Relaxed structures from a DFT study of AsH3 adsorbed on bare RuAl(110)

They can include metastable forms and reference structures, such as a clean host or a free molecule. Learned potentials proposed many of the starting structures, and made any amorphous part.

A slab (Al32AsH3Ru32), relaxed in r2SCAN+rVV10 with the first 32 atoms held:
68
Lattice="11.9071 0 0 -5.9535 8.4196 0 0 0 23" pbc="T T F"
Al 1.488 0 5
Al 4.465 0 5
Al 7.442 0 5
Al 10.419 0 5
Ru 0 2.105 5
Ru 2.977 2.105 5
Ru 5.954 2.105 5
Ru 8.93 2.105 5
Al -1.488 4.21 5
Al 1.488 4.21 5
Al 4.465 4.21 5
Al 7.442 4.21 5
Ru -2.977 6.315 5
Ru 0 6.315 5
Ru 2.977 6.315 5
Ru 5.954 6.315 5
Ru 0 0 7.105
Ru 2.977 0 7.105
Ru 5.954 0 7.105
Ru 8.93 0 7.105
Al -1.488 2.105 7.105
Al 1.488 2.105 7.105
Al 4.465 2.105 7.105
Al 7.442 2.105 7.105
Ru -2.977 4.21 7.105
Ru 0 4.21 7.105
Ru 2.977 4.21 7.105
Ru 5.954 4.21 7.105
Al -4.465 6.315 7.105
Al -1.488 6.315 7.105
Al 1.488 6.315 7.105
Al 4.465 6.315 7.105
Al 1.496 0 9.188
Al 4.458 0 9.189
Al 7.448 0 9.205
Al 10.412 0.001 9.204
Ru 0.003 2.099 9.191
Ru 2.976 2.108 9.191
Ru 5.951 2.099 9.192
Ru 8.93 2.105 9.198
Al -1.481 4.208 9.187
Al 1.482 4.212 9.187
Al 4.472 4.211 9.187
Al 7.435 4.209 9.188
Ru -2.977 6.312 9.191
Ru -0.003 6.321 9.191
Ru 2.977 6.315 9.197
Ru 5.957 6.321 9.192
Ru 2.974 0 11.293
Ru 5.922 0.003 11.275
Al 1.49 2.11 11.288
Al 4.461 2.112 11.289
Al 7.443 2.098 11.282
Al 10.421 2.094 11.279
Ru -2.974 4.213 11.272
Ru -0.001 4.21 11.293
Ru 2.975 4.207 11.273
Ru 5.953 4.211 11.291
Al -1.49 6.311 11.288
Al 1.489 6.324 11.28
Al 4.464 6.323 11.281
Al 7.445 6.308 11.29
Ru -5.923 8.418 11.277
Ru 8.928 0 11.402
As 8.905 0.001 13.819
H 9.405 1.194 14.599
H 3.721 7.383 14.605
H 1.653 8.266 14.578

A slab (Al32AsH3Ru32), relaxed in r2SCAN+rVV10 with the first 32 atoms held:
68
Lattice="11.9071 0 0 -5.9535 8.4196 0 0 0 23" pbc="T T F"
Al 1.488 0 5
Al 4.465 0 5
Al 7.442 0 5
Al 10.419 0 5
Ru 0 2.105 5
Ru 2.977 2.105 5
Ru 5.954 2.105 5
Ru 8.93 2.105 5
Al -1.488 4.21 5
Al 1.488 4.21 5
Al 4.465 4.21 5
Al 7.442 4.21 5
Ru -2.977 6.315 5
Ru 0 6.315 5
Ru 2.977 6.315 5
Ru 5.954 6.315 5
Ru 0 0 7.105
Ru 2.977 0 7.105
Ru 5.954 0 7.105
Ru 8.93 0 7.105
Al -1.488 2.105 7.105
Al 1.488 2.105 7.105
Al 4.465 2.105 7.105
Al 7.442 2.105 7.105
Ru -2.977 4.21 7.105
Ru 0 4.21 7.105
Ru 2.977 4.21 7.105
Ru 5.954 4.21 7.105
Al -4.465 6.315 7.105
Al -1.488 6.315 7.105
Al 1.488 6.315 7.105
Al 4.465 6.315 7.105
Al 1.48 0.003 9.185
Al 4.471 0.004 9.184
Ru -0.006 2.113 9.184
Ru 2.977 2.11 9.2
Ru 5.961 2.113 9.187
Ru 8.931 2.101 9.189
Al -1.497 4.21 9.196
Al 1.503 4.21 9.223
Al 4.448 4.209 9.222
Al 7.453 4.21 9.19
Ru -2.977 6.319 9.189
Ru -0.007 6.307 9.186
Ru 2.978 6.309 9.2
Ru 5.959 6.305 9.186
Al 1.483 8.416 9.186
Al 4.473 8.416 9.184
Ru 5.949 0 11.286
Ru 8.939 0.003 11.269
Ru 11.902 0 11.291
Al -1.491 2.107 11.288
Al 1.468 2.1 11.251
Al 4.482 2.106 11.26
Al 7.448 2.095 11.289
Ru -0.026 4.213 11.283
Ru 5.983 4.206 11.278
Ru 8.924 4.21 11.3
Al -4.464 6.321 11.287
Al -1.494 6.317 11.291
Al 1.471 6.326 11.252
Al 4.484 6.306 11.259
Ru -2.979 8.416 11.269
Ru 2.961 4.209 11.461
H 2.824 5.298 13.044
H 2.946 3.116 13.06
H 1.359 4.131 14.309
As 2.883 4.211 14.255

A slab (Al32AsH3Ru32), relaxed in r2SCAN+rVV10 with the first 32 atoms held:
68
Lattice="11.9071 0 0 -5.9535 8.4196 0 0 0 23" pbc="T T F"
Al 1.488 0 5
Al 4.465 0 5
Al 7.442 0 5
Al 10.419 0 5
Ru 0 2.105 5
Ru 2.977 2.105 5
Ru 5.954 2.105 5
Ru 8.93 2.105 5
Al -1.488 4.21 5
Al 1.488 4.21 5
Al 4.465 4.21 5
Al 7.442 4.21 5
Ru -2.977 6.315 5
Ru 0 6.315 5
Ru 2.977 6.315 5
Ru 5.954 6.315 5
Ru 0 0 7.105
Ru 2.977 0 7.105
Ru 5.954 0 7.105
Ru 8.93 0 7.105
Al -1.488 2.105 7.105
Al 1.488 2.105 7.105
Al 4.465 2.105 7.105
Al 7.442 2.105 7.105
Ru -2.977 4.21 7.105
Ru 0 4.21 7.105
Ru 2.977 4.21 7.105
Ru 5.954 4.21 7.105
Al -4.465 6.315 7.105
Al -1.488 6.315 7.105
Al 1.488 6.315 7.105
Al 4.465 6.315 7.105
Al 1.504 0.003 9.195
Al 7.424 0.003 9.195
Al 10.42 0.007 9.232
Ru 0.002 2.104 9.19
Ru 2.978 2.112 9.182
Ru 5.953 2.111 9.18
Ru 8.928 2.104 9.19
Al -1.489 4.216 9.185
Al 1.489 4.212 9.19
Al 4.464 4.213 9.183
Al 7.443 4.212 9.188
Ru -2.977 6.313 9.191
Ru 0 6.311 9.192
Ru 2.978 6.324 9.197
Ru 5.953 6.322 9.198
Al -1.488 8.418 9.194
Al -1.487 2.118 11.247
Ru 2.983 0.007 11.329
Ru 5.947 -0.001 11.333
Al 1.479 2.114 11.272
Al 4.47 2.077 11.267
Al 7.444 2.108 11.269
Ru -0.01 4.208 11.283
Ru 2.992 4.17 11.284
Ru 5.944 4.176 11.28
Ru 8.934 4.201 11.283
Al -1.494 6.319 11.289
Al 1.494 6.271 11.269
Al 4.466 6.266 11.265
Al 7.441 6.276 11.272
Ru 0.014 -0.001 11.416
Ru 8.917 0.001 11.413
H -4.46 7.979 12.302
H 1.484 7.978 12.3
As 4.462 7.979 13.284
H 4.455 6.442 13.611

A slab (Al32AsH3Ru32), relaxed in rev-vdW-DF2 with the first 32 atoms held:
68
Lattice="11.9714 0 0 -5.9857 8.465 0 0 0 23.1242" pbc="T T F"
Al 1.496 0 5.027
Al 4.489 0 5.027
Al 7.482 0 5.027
Al 10.475 0 5.027
Ru 0 2.116 5.027
Ru 2.993 2.116 5.027
Ru 5.986 2.116 5.027
Ru 8.978 2.116 5.027
Al -1.496 4.233 5.027
Al 1.496 4.233 5.027
Al 4.489 4.233 5.027
Al 7.482 4.233 5.027
Ru -2.993 6.349 5.027
Ru 0 6.349 5.027
Ru 2.993 6.349 5.027
Ru 5.986 6.349 5.027
Ru 0 0 7.143
Ru 2.993 0 7.143
Ru 5.986 0 7.143
Ru 8.978 0 7.143
Al -1.496 2.116 7.143
Al 1.496 2.116 7.143
Al 4.489 2.116 7.143
Al 7.482 2.116 7.143
Ru -2.993 4.233 7.143
Ru 0 4.233 7.143
Ru 2.993 4.233 7.143
Ru 5.986 4.233 7.143
Al -4.489 6.349 7.143
Al -1.496 6.349 7.143
Al 1.496 6.349 7.143
Al 4.489 6.349 7.143
Al 4.483 0.002 9.23
Al 7.489 0.002 9.231
Ru 0 2.114 9.241
Ru 2.99 2.123 9.24
Ru 5.986 2.118 9.246
Ru 8.982 2.123 9.241
Al -1.489 4.233 9.23
Al 1.489 4.232 9.23
Ru -2.989 6.343 9.239
Ru 2.99 6.342 9.242
Ru 5.985 6.348 9.246
Ru 0 6.352 9.24
Al -4.483 8.463 9.23
Al 4.482 8.463 9.231
Al 4.499 4.232 9.251
Al 7.472 4.233 9.251
Ru 0.002 0.004 11.317
Ru 2.993 0 11.336
Ru 8.977 0.001 11.334
Ru -2.961 4.232 11.321
Ru -0.002 4.233 11.335
Ru 2.959 4.234 11.319
Ru -0.001 8.462 11.317
Al 1.494 2.111 11.374
Al 4.491 2.125 11.361
Al 7.482 2.124 11.361
Al 10.477 2.109 11.376
Ru 5.984 4.234 11.45
Al 4.491 6.344 11.363
Al 7.483 6.341 11.358
Al -1.495 6.356 11.375
Al 1.493 6.356 11.376
As 5.977 4.228 13.892
H 6.55 3.051 14.679
H 4.67 4.321 14.677
H 6.711 5.312 14.678

A slab (Al32AsH3Ru32), relaxed in vdW-DF2 with the first 32 atoms held:
68
Lattice="12.2309 0 0 -6.1155 8.6486 0 0 0 23.6256" pbc="T T F"
Al 1.528 0 5.136
Al 4.586 0 5.136
Al 7.644 0 5.136
Al 10.702 0 5.136
Ru 0 2.162 5.136
Ru 3.058 2.162 5.136
Ru 6.116 2.162 5.136
Ru 9.173 2.162 5.136
Al -1.529 4.324 5.136
Al 1.529 4.324 5.136
Al 4.586 4.324 5.136
Al 7.644 4.324 5.136
Ru -3.058 6.487 5.136
Ru 0 6.487 5.136
Ru 3.058 6.487 5.136
Ru 6.116 6.487 5.136
Ru 0 0 7.298
Ru 3.058 0 7.298
Ru 6.116 0 7.298
Ru 9.173 0 7.298
Al -1.528 2.162 7.298
Al 1.529 2.162 7.298
Al 4.586 2.162 7.298
Al 7.644 2.162 7.298
Ru -3.058 4.324 7.298
Ru 0 4.324 7.298
Ru 3.058 4.324 7.298
Ru 6.116 4.324 7.298
Al -4.586 6.487 7.298
Al -1.528 6.487 7.298
Al 1.529 6.487 7.298
Al 4.586 6.487 7.298
Al 4.58 0.002 9.429
Al 7.651 0.002 9.429
Ru 0 2.159 9.437
Ru 3.056 2.17 9.435
Ru 6.115 2.167 9.444
Ru 9.176 2.17 9.436
Al -1.52 4.324 9.427
Al 1.519 4.324 9.427
Ru -3.054 6.479 9.434
Ru 0 6.489 9.437
Ru 3.055 6.478 9.437
Ru 6.115 6.482 9.444
Al -4.58 8.647 9.428
Al 4.58 8.647 9.43
Al 4.604 4.324 9.458
Al 7.627 4.325 9.458
Ru 0.003 0.004 11.565
Ru 3.057 0.001 11.585
Ru 9.172 0 11.582
Al 1.526 2.156 11.614
Al 4.586 2.171 11.594
Al 7.647 2.167 11.593
Al 10.705 2.153 11.616
Ru -3.025 4.324 11.566
Ru -0.002 4.324 11.586
Ru 3.021 4.326 11.562
Al -4.583 6.479 11.59
Al -1.528 6.494 11.614
Al 1.525 6.495 11.615
Al 4.587 6.482 11.597
Ru -0.003 8.645 11.565
Ru 6.115 4.325 11.736
As 6.105 4.318 14.286
H 6.669 3.137 15.082
H 4.797 4.416 15.076
H 6.84 5.398 15.086

A slab (Al32AsH3Ru32), relaxed in RPBE with the first 32 atoms held:
68
Lattice="12.0857 0 0 -6.0428 8.5458 0 0 0 23.345" pbc="T T F"
Al 1.51 0 5.075
Al 4.532 0 5.075
Al 7.554 0 5.075
Al 10.575 0 5.075
Ru 0 2.137 5.075
Ru 3.022 2.137 5.075
Ru 6.043 2.137 5.075
Ru 9.064 2.137 5.075
Al -1.51 4.273 5.075
Al 1.51 4.273 5.075
Al 4.532 4.273 5.075
Al 7.554 4.273 5.075
Ru -3.022 6.41 5.075
Ru 0 6.41 5.075
Ru 3.022 6.41 5.075
Ru 6.043 6.41 5.075
Ru 0 0 7.212
Ru 3.022 0 7.212
Ru 6.043 0 7.212
Ru 9.064 0 7.212
Al -1.51 2.137 7.212
Al 1.51 2.137 7.212
Al 4.532 2.137 7.212
Al 7.554 2.137 7.212
Ru -3.022 4.273 7.212
Ru 0 4.273 7.212
Ru 3.022 4.273 7.212
Ru 6.043 4.273 7.212
Al -4.532 6.41 7.212
Al -1.51 6.41 7.212
Al 1.51 6.41 7.212
Al 4.532 6.41 7.212
Al 4.524 0.002 9.323
Al 7.562 0.002 9.324
Ru 0 2.132 9.322
Ru 3.019 2.144 9.322
Ru 6.044 2.137 9.33
Ru 9.066 2.145 9.324
Al -1.501 4.273 9.324
Al 1.501 4.273 9.324
Al 4.546 4.273 9.347
Al 7.54 4.274 9.347
Ru -3.019 6.402 9.323
Ru 0 6.414 9.321
Ru 3.019 6.401 9.323
Ru 6.043 6.41 9.329
Al -4.524 8.544 9.324
Al 4.524 8.545 9.324
Ru 0.002 0.006 11.43
Ru 9.064 0.001 11.448
Al 4.533 2.149 11.447
Ru -2.989 4.273 11.43
Ru 2.99 4.275 11.432
Al 4.535 6.402 11.448
Al 7.551 6.401 11.447
Ru -0.002 8.542 11.428
Ru 3.023 0.001 11.451
Al -1.507 2.131 11.456
Al 1.509 2.133 11.455
Al 7.551 2.147 11.451
Ru 0.001 4.274 11.452
Al -1.508 6.415 11.455
Al 1.508 6.416 11.456
Ru 6.043 4.275 11.588
As 6.046 4.272 14.052
H 5.806 2.986 14.843
H 7.28 4.701 14.846
H 5.056 5.12 14.851

A slab (Al32AsH3Ru32), relaxed in rev-vdW-DF2 with the first 32 atoms held:
68
Lattice="11.9714 0 0 -5.9857 8.465 0 0 0 23.1242" pbc="T T F"
Al 1.496 0 5.027
Al 4.489 0 5.027
Al 7.482 0 5.027
Al 10.475 0 5.027
Ru 0 2.116 5.027
Ru 2.993 2.116 5.027
Ru 5.986 2.116 5.027
Ru 8.978 2.116 5.027
Al -1.496 4.233 5.027
Al 1.496 4.233 5.027
Al 4.489 4.233 5.027
Al 7.482 4.233 5.027
Ru -2.993 6.349 5.027
Ru 0 6.349 5.027
Ru 2.993 6.349 5.027
Ru 5.986 6.349 5.027
Ru 0 0 7.143
Ru 2.993 0 7.143
Ru 5.986 0 7.143
Ru 8.978 0 7.143
Al -1.496 2.116 7.143
Al 1.496 2.116 7.143
Al 4.489 2.116 7.143
Al 7.482 2.116 7.143
Ru -2.993 4.233 7.143
Ru 0 4.233 7.143
Ru 2.993 4.233 7.143
Ru 5.986 4.233 7.143
Al -4.489 6.349 7.143
Al -1.496 6.349 7.143
Al 1.496 6.349 7.143
Al 4.489 6.349 7.143
Al 1.508 0.002 9.241
Al 7.47 0.002 9.241
Ru 0.002 2.114 9.236
Ru 2.995 2.118 9.229
Ru 5.985 2.118 9.228
Ru 8.976 2.115 9.236
Al -1.497 4.237 9.224
Al 1.499 4.232 9.232
Al 4.489 4.233 9.221
Al 7.481 4.233 9.23
Ru -2.994 6.347 9.243
Ru 0.001 6.345 9.244
Ru 2.997 6.358 9.248
Ru 5.983 6.358 9.248
Al -1.496 8.46 9.239
Al 10.476 0.007 9.28
Al -1.495 2.14 11.324
Ru -2.984 4.234 11.318
Ru -0.013 4.24 11.32
Ru 3.015 4.192 11.319
Ru 5.967 4.199 11.315
Ru 2.986 0.008 11.371
Ru 5.993 0.001 11.373
Al 1.486 2.137 11.353
Al 4.494 2.077 11.354
Al 7.486 2.133 11.352
Al 1.514 6.3 11.354
Al 4.489 6.303 11.358
Al 7.469 6.304 11.357
Al -1.501 6.367 11.386
Ru 0.014 0.017 11.459
Ru 8.964 0.02 11.457
H -4.493 8.047 12.377
H 1.502 8.046 12.375
As 4.486 8.04 13.362
H 4.48 6.445 13.555

A slab (Al32AsH3Ru32), relaxed in vdW-DF2 with the first 32 atoms held:
68
Lattice="12.2309 0 0 -6.1155 8.6486 0 0 0 23.6256" pbc="T T F"
Al 1.528 0 5.136
Al 4.586 0 5.136
Al 7.644 0 5.136
Al 10.702 0 5.136
Ru 0 2.162 5.136
Ru 3.058 2.162 5.136
Ru 6.116 2.162 5.136
Ru 9.173 2.162 5.136
Al -1.529 4.324 5.136
Al 1.529 4.324 5.136
Al 4.586 4.324 5.136
Al 7.644 4.324 5.136
Ru -3.058 6.487 5.136
Ru 0 6.487 5.136
Ru 3.058 6.487 5.136
Ru 6.116 6.487 5.136
Ru 0 0 7.298
Ru 3.058 0 7.298
Ru 6.116 0 7.298
Ru 9.173 0 7.298
Al -1.528 2.162 7.298
Al 1.529 2.162 7.298
Al 4.586 2.162 7.298
Al 7.644 2.162 7.298
Ru -3.058 4.324 7.298
Ru 0 4.324 7.298
Ru 3.058 4.324 7.298
Ru 6.116 4.324 7.298
Al -4.586 6.487 7.298
Al -1.528 6.487 7.298
Al 1.529 6.487 7.298
Al 4.586 6.487 7.298
Al 1.545 0.003 9.442
Al 7.626 0.002 9.442
Ru 0.005 2.149 9.432
Ru 9.169 2.149 9.432
Ru 3.059 2.164 9.425
Ru 6.115 2.164 9.424
Al -1.529 4.327 9.422
Al 1.529 4.322 9.429
Al 4.586 4.328 9.419
Al 7.646 4.322 9.428
Ru -3.058 6.487 9.439
Ru 0.001 6.485 9.44
Ru 3.058 6.504 9.446
Ru 6.117 6.502 9.445
Al -1.529 8.644 9.441
Al 10.703 0.004 9.498
Al -1.527 2.182 11.54
Ru 3.057 0.016 11.625
Ru 6.116 0.009 11.629
Al 4.591 2.129 11.598
Al 1.514 2.182 11.591
Al 7.653 2.178 11.59
Ru -3.044 4.317 11.567
Ru -0.017 4.324 11.568
Ru 3.078 4.288 11.566
Ru 6.098 4.293 11.561
Al 1.535 6.416 11.584
Al 4.588 6.439 11.575
Al 7.644 6.418 11.587
Al -1.534 6.5 11.621
Ru 9.162 0.002 11.744
Ru -6.104 8.647 11.745
H -4.577 8.099 12.598
H 1.519 8.1 12.598
As 4.584 8.294 13.734
H 4.572 6.773 14.146

A slab (Al32AsH3Ru32), relaxed in RPBE with the first 32 atoms held:
68
Lattice="12.0857 0 0 -6.0428 8.5458 0 0 0 23.345" pbc="T T F"
Al 1.51 0 5.075
Al 4.532 0 5.075
Al 7.554 0 5.075
Al 10.575 0 5.075
Ru 0 2.137 5.075
Ru 3.022 2.137 5.075
Ru 6.043 2.137 5.075
Ru 9.064 2.137 5.075
Al -1.51 4.273 5.075
Al 1.51 4.273 5.075
Al 4.532 4.273 5.075
Al 7.554 4.273 5.075
Ru -3.022 6.41 5.075
Ru 0 6.41 5.075
Ru 3.022 6.41 5.075
Ru 6.043 6.41 5.075
Ru 0 0 7.212
Ru 3.022 0 7.212
Ru 6.043 0 7.212
Ru 9.064 0 7.212
Al -1.51 2.137 7.212
Al 1.51 2.137 7.212
Al 4.532 2.137 7.212
Al 7.554 2.137 7.212
Ru -3.022 4.273 7.212
Ru 0 4.273 7.212
Ru 3.022 4.273 7.212
Ru 6.043 4.273 7.212
Al -4.532 6.41 7.212
Al -1.51 6.41 7.212
Al 1.51 6.41 7.212
Al 4.532 6.41 7.212
Al 1.523 0.003 9.334
Al 7.539 0.002 9.334
Ru 0.003 2.134 9.32
Ru 3.022 2.14 9.312
Ru 6.042 2.141 9.311
Ru 9.062 2.134 9.32
Al -1.511 4.278 9.321
Al 1.512 4.274 9.325
Al 4.531 4.274 9.318
Al 7.554 4.274 9.324
Ru -3.023 6.408 9.324
Ru 0.001 6.406 9.325
Ru 3.026 6.419 9.331
Ru 6.039 6.417 9.331
Al -1.51 8.542 9.333
Al 10.576 0.008 9.373
Al 1.501 2.149 11.438
Al 4.536 2.102 11.436
Al 7.557 2.146 11.436
Al -1.509 2.155 11.413
Ru 3.038 4.235 11.436
Ru 6.029 4.24 11.433
Ru -3.016 4.271 11.437
Ru -0.009 4.277 11.438
Al 1.524 6.366 11.438
Al 7.545 6.369 11.441
Ru 3.016 0.005 11.49
Al -1.515 6.421 11.462
Al 4.532 6.366 11.452
Ru 0.005 8.545 11.493
Ru 0.013 0.007 11.583
Ru 9.051 0.01 11.581
H -4.535 8.113 12.478
H 1.515 8.111 12.477
As 4.529 8.121 13.495
H 4.522 6.553 13.77
